Relaxed structures: In0.4375Ga0.5625As0.4375Sb0.5625/AlAs0.125Sb0.875 on InAs(001)

Each layer is strained to the substrate's lattice, and an alloy is one quasirandom cell.

A superlattice of the two layers (Al24As14Ga15In9Sb34), relaxed in r2SCAN:
96
Lattice="8.6069 0 0 0 8.6069 0 0 0 36.6423" pbc="T T T"
Ga 4.298 4.147 0.57
In 8.593 4.307 0.653
Ga 8.589 0.048 0.85
Ga 4.305 0.117 0.752
As 2.172 0.126 2.134
As 6.418 0.047 2.194
Sb 2.259 4.183 2.197
Sb 6.33 4.277 2.26
In 2.239 6.566 3.638
Ga 6.358 6.596 3.628
Ga 2.117 2.038 3.708
Ga 6.483 2.027 3.723
As 0.008 2.068 5.031
Sb 8.506 6.481 5.131
Sb 4.289 2.086 5.281
Sb 4.393 6.508 5.403
In 8.566 4.141 6.655
In 0.056 0.107 6.798
Ga 4.352 4.255 6.825
Ga 4.237 0.04 6.942
As 2.215 0.047 8.336
Sb 2.196 4.287 8.334
Sb 6.388 0.121 8.435
Sb 6.422 4.16 8.47
In 2.202 2.061 10.044
In 6.516 6.479 10.034
In 2.121 6.579 9.95
Ga 6.42 2.098 10.133
As 8.52 2.025 11.45
As 4.406 2.098 11.604
As 0.032 6.62 11.559
Sb 4.299 6.467 11.723
In 8.583 4.292 12.832
Ga 8.579 0.062 12.998
Ga 4.354 4.134 13.028
Ga 4.348 0.127 13.148
As 2.111 0.154 14.372
As 6.513 0.044 14.501
Sb 2.191 4.155 14.477
Sb 6.444 4.284 14.618
In 2.149 6.58 15.851
Ga 2.048 2.021 16.001
Ga 6.575 2.013 16.045
Ga 6.474 6.614 15.96
As 0.032 2.067 17.493
Sb 4.289 2.062 17.458
Sb 4.361 6.539 17.532
Sb 8.563 6.497 17.571
Al 0 4.145 18.893
Al 4.316 4.279 18.918
Al 4.205 0.024 19.142
Al 0.096 0.121 19.064
As 2.143 0.051 20.543
Sb 6.457 4.235 20.487
Sb 2.157 4.271 20.466
Sb 6.463 0.057 20.552
Al 2.134 6.553 21.902
Al 2.245 2.076 22.031
Al 6.474 6.44 21.983
Al 6.341 2.157 22.151
Sb 0.018 2.149 23.54
As 4.266 2.141 23.541
Sb 0.021 6.466 23.525
Sb 4.283 6.462 23.487
Al 4.295 0.092 24.985
Al 4.281 4.209 24.972
Al 8.605 0.004 25.091
Al 0.012 4.307 25.077
Sb 2.173 0.014 26.603
Sb 6.424 0.017 26.6
Sb 2.172 4.295 26.596
Sb 6.426 4.295 26.597
Al 2.161 6.451 28.144
Al 6.451 2.147 28.188
Al 2.148 2.162 28.164
Al 6.435 6.47 28.168
Sb 0.013 2.145 29.742
Sb 4.282 2.157 29.733
Sb 0.014 6.47 29.735
Sb 4.279 6.463 29.729
Al 0.109 0.014 31.342
Al 4.188 0.004 31.287
Al 0.002 4.299 31.298
Al 4.292 4.313 31.281
Sb 6.417 0.01 32.741
As 2.186 0.026 32.773
Sb 2.161 4.299 32.867
Sb 6.437 4.297 32.854
Al 2.179 6.613 34.244
Al 2.257 2.016 34.312
Al 6.427 6.512 34.335
Al 6.327 2.097 34.367
Sb 8.598 2.018 35.75
As 4.292 2.076 35.802
Sb 0.02 6.629 35.797
Sb 4.278 6.493 35.89
